Relaxed structures: BaMgAsF

Films of BaMgAsF with (100) faces were cut to different thicknesses. Each has the bulk's composition, and bare surfaces. Indices refer to the conventional cell of the ordered crystal (P4/nmm). The in-plane lattice was held at the bulk's, and all atoms relaxed.

BaMgAsF (P4/nmm), relaxed in HSE06:
{"group": "P4/nmm", "origin": 2, "cell": {"a": 4.393, "c": 9.645}, "sites": [["As", "2c", 0.25, 0.25, 0.16], ["Ba", "2c", 0.25, 0.25, 0.6543], ["F", "2b", 0.25, 0.75, 0.5], ["Mg", "2a", 0.25, 0.75, 0]]}

The (100) surface of BaMgAsF (P4/nmm), 6.5 Å film, relaxed in HSE06:
12
Lattice="4.393 0 0 0 9.6471 0 0 0 17.3642" pbc="T T F"
As 0 1.386 6.431
Mg 2.197 0.188 6.578
F 2.197 5.062 6.562
Ba 0 6.242 6.66
Ba 2.197 3.208 8.682
F 0 4.724 8.682
As 2.197 7.993 8.682
Mg 0 9.631 8.682
Ba 0 6.242 10.705
Mg 2.197 0.188 10.786
F 2.197 5.062 10.802
As 0 1.386 10.933

The (100) surface of BaMgAsF (P4/nmm), 6.5 Å film, relaxed in PBEsol:
12
Lattice="4.3642 0 0 0 9.4664 0 0 0 17.3642" pbc="T T F"
As 0 1.413 6.439
Mg 2.182 0.178 6.569
F 2.182 4.941 6.591
Ba 0 6.115 6.67
Ba 2.182 3.147 8.682
F 0 4.631 8.682
As 2.182 7.815 8.682
Mg 0 9.462 8.682
Ba 0 6.115 10.694
Mg 2.182 0.178 10.795
F 2.182 4.941 10.773
As 0 1.413 10.925

The (100) surface of BaMgAsF (P4/nmm), 6.5 Å film, relaxed in r2SCAN:
12
Lattice="4.3973 0 0 0 9.6046 0 0 0 17.3642" pbc="T T F"
As 0 1.387 6.439
Mg 2.199 0.197 6.571
F 2.199 5.016 6.588
Ba 0 6.21 6.648
Ba 2.199 3.21 8.682
F 0 4.712 8.682
As 2.199 7.963 8.682
Mg 0 9.581 8.682
Ba 0 6.21 10.716
Mg 2.199 0.197 10.794
F 2.199 5.016 10.776
As 0 1.387 10.925

The (100) surface of BaMgAsF (P4/nmm), 8.7 Å film, relaxed in HSE06:
16
Lattice="4.393 0 0 0 9.6471 0 0 0 19.5463" pbc="T T F"
As 0 1.58 6.517
F 2.197 5.186 6.54
Mg 2.197 0.333 6.577
Ba 0 6.381 6.735
Ba 2.197 3.367 8.529
As 2.197 8.133 8.588
Mg 0 0.058 8.669
F 0 4.858 8.714
F 2.197 4.789 10.832
Mg 2.197 9.589 10.877
As 0 1.514 10.958
Ba 0 6.28 11.018
Ba 2.197 3.266 12.812
F 0 4.461 13.006
As 2.197 8.067 13.029
Mg 0 9.314 12.969

The (100) surface of BaMgAsF (P4/nmm), 8.7 Å film, relaxed in PBEsol:
16
Lattice="4.3642 0 0 0 9.4664 0 0 0 19.5463" pbc="T T F"
As 0 1.582 6.533
Mg 2.182 0.303 6.577
F 2.182 5.049 6.569
Ba 0 6.229 6.741
Ba 2.182 3.288 8.566
As 2.182 7.93 8.604
Mg 0 0.05 8.674
F 0 4.754 8.725
F 2.182 4.712 10.821
As 0 1.536 10.942
Mg 2.182 9.417 10.872
Ba 0 6.179 10.98
Ba 2.182 3.237 12.805
F 0 4.418 12.977
As 2.182 7.885 13.013
Mg 0 9.164 12.969

The (100) surface of BaMgAsF (P4/nmm), 8.7 Å film, relaxed in r2SCAN:
16
Lattice="4.3973 0 0 0 9.6046 0 0 0 19.5463" pbc="T T F"
As 0 1.572 6.519
Mg 2.199 0.334 6.569
F 2.199 5.138 6.553
Ba 0 6.339 6.716
Ba 2.199 3.351 8.545
As 2.199 8.096 8.59
Mg 0 0.051 8.667
F 0 4.835 8.717
F 2.199 4.77 10.829
Mg 2.199 9.554 10.879
As 0 1.509 10.956
Ba 0 6.254 11.002
Ba 2.199 3.265 12.83
F 0 4.467 12.993
As 2.199 8.033 13.028
Mg 0 9.271 12.977

The (100) surface of BaMgAsF (P4/nmm), 10.9 Å film, relaxed in HSE06:
20
Lattice="4.393 0 0 0 9.6471 0 0 0 21.7284" pbc="T T F"
As 0 1.447 6.456
F 2.197 5.1 6.54
Mg 2.197 0.228 6.561
Ba 0 6.282 6.694
Ba 2.197 3.258 8.593
As 2.197 8.036 8.632
Mg 0 9.632 8.645
F 0 4.757 8.674
As 0 1.476 10.864
F 2.197 4.746 10.864
Ba 0 6.239 10.864
Mg 2.197 9.602 10.864
Ba 2.197 3.258 13.135
F 0 4.757 13.054
As 2.197 8.036 13.096
Mg 0 9.632 13.084
Ba 0 6.282 15.035
Mg 2.197 0.228 15.167
F 2.197 5.1 15.189
As 0 1.447 15.273

The (100) surface of BaMgAsF (P4/nmm), 10.9 Å film, relaxed in PBEsol:
20
Lattice="4.3642 0 0 0 9.4664 0 0 0 21.7284" pbc="T T F"
As 0 1.474 6.48
Mg 2.182 0.22 6.564
F 2.182 4.974 6.583
Ba 0 6.145 6.716
Ba 2.182 3.197 8.626
As 2.182 7.851 8.644
F 0 4.666 8.699
Mg 0 9.458 8.653
As 0 1.495 10.864
F 2.182 4.66 10.864
Ba 0 6.131 10.864
Mg 2.182 9.423 10.864
F 0 4.666 13.03
Ba 2.182 3.197 13.102
As 2.182 7.851 13.084
Mg 0 9.458 13.076
Ba 0 6.145 15.012
F 2.182 4.974 15.146
Mg 2.182 0.22 15.164
As 0 1.474 15.248

The (100) surface of BaMgAsF (P4/nmm), 10.9 Å film, relaxed in r2SCAN:
20
Lattice="4.3973 0 0 0 9.6046 0 0 0 21.7284" pbc="T T F"
Mg 2.199 0.242 6.548
As 0 1.455 6.461
F 2.199 5.048 6.562
Ba 0 6.24 6.679
Ba 2.199 3.251 8.605
As 2.199 8.005 8.622
Mg 0 9.586 8.638
F 0 4.741 8.684
As 0 1.462 10.864
F 2.199 4.732 10.864
Ba 0 6.221 10.864
Mg 2.199 9.557 10.864
F 0 4.741 13.045
Ba 2.199 3.251 13.123
As 2.199 8.005 13.106
Mg 0 9.586 13.09
Ba 0 6.24 15.05
Mg 2.199 0.242 15.181
F 2.199 5.048 15.166
As 0 1.455 15.267

The (100) surface of BaMgAsF (P4/nmm), 13.1 Å film, relaxed in HSE06:
24
Lattice="4.393 0 0 0 9.6471 0 0 0 23.9105" pbc="T T F"
As 0 1.58 6.476
F 2.197 5.198 6.535
Mg 2.197 0.347 6.556
Ba 0 6.384 6.702
Mg 0 0.082 8.64
Ba 2.197 3.373 8.565
As 2.197 8.145 8.597
F 0 4.867 8.685
Mg 2.197 0.017 10.846
F 2.197 4.835 10.838
As 0 1.554 10.894
Ba 0 6.329 10.921
Ba 2.197 3.318 12.99
As 2.197 8.093 13.017
F 0 4.812 13.073
Mg 0 9.63 13.064
F 2.197 4.78 15.225
As 0 1.502 15.314
Ba 0 6.274 15.346
Mg 2.197 9.565 15.271
Ba 2.197 3.263 17.209
F 0 4.45 17.375
As 2.197 8.067 17.434
Mg 0 9.3 17.354

The (100) surface of BaMgAsF (P4/nmm), 13.1 Å film, relaxed in PBEsol:
24
Lattice="4.3642 0 0 0 9.4664 0 0 0 23.9105" pbc="T T F"
As 0 1.593 6.51
Mg 2.182 0.326 6.567
F 2.182 5.057 6.584
Ba 0 6.231 6.726
Ba 2.182 3.298 8.612
As 2.182 7.944 8.616
Mg 0 0.073 8.654
F 0 4.764 8.717
Mg 2.182 0.011 10.851
As 0 1.564 10.896
F 2.182 4.743 10.85
Ba 0 6.209 10.919
Ba 2.182 3.257 12.992
As 2.182 7.903 13.014
F 0 4.723 13.06
Mg 0 9.455 13.06
F 2.182 4.703 15.194
As 0 1.522 15.295
Ba 0 6.168 15.298
Mg 2.182 9.394 15.256
Ba 2.182 3.235 17.184
F 0 4.409 17.327
Mg 0 9.141 17.344
As 2.182 7.874 17.4

The (100) surface of BaMgAsF (P4/nmm), 13.1 Å film, relaxed in r2SCAN:
24
Lattice="4.3973 0 0 0 9.6046 0 0 0 23.9105" pbc="T T F"
Mg 2.199 0.348 6.542
As 0 1.574 6.477
F 2.199 5.138 6.553
Ba 0 6.332 6.685
Mg 0 0.071 8.632
Ba 2.199 3.354 8.58
As 2.199 8.104 8.59
F 0 4.839 8.694
Mg 2.199 0.013 10.843
F 2.199 4.815 10.84
As 0 1.539 10.888
Ba 0 6.3 10.915
Ba 2.199 3.305 12.995
As 2.199 8.065 13.023
F 0 4.789 13.07
Mg 0 9.592 13.067
F 2.199 4.765 15.216
As 0 1.501 15.321
Ba 0 6.251 15.331
Mg 2.199 9.534 15.279
Ba 2.199 3.273 17.226
F 0 4.466 17.357
As 2.199 8.031 17.434
Mg 0 9.256 17.369
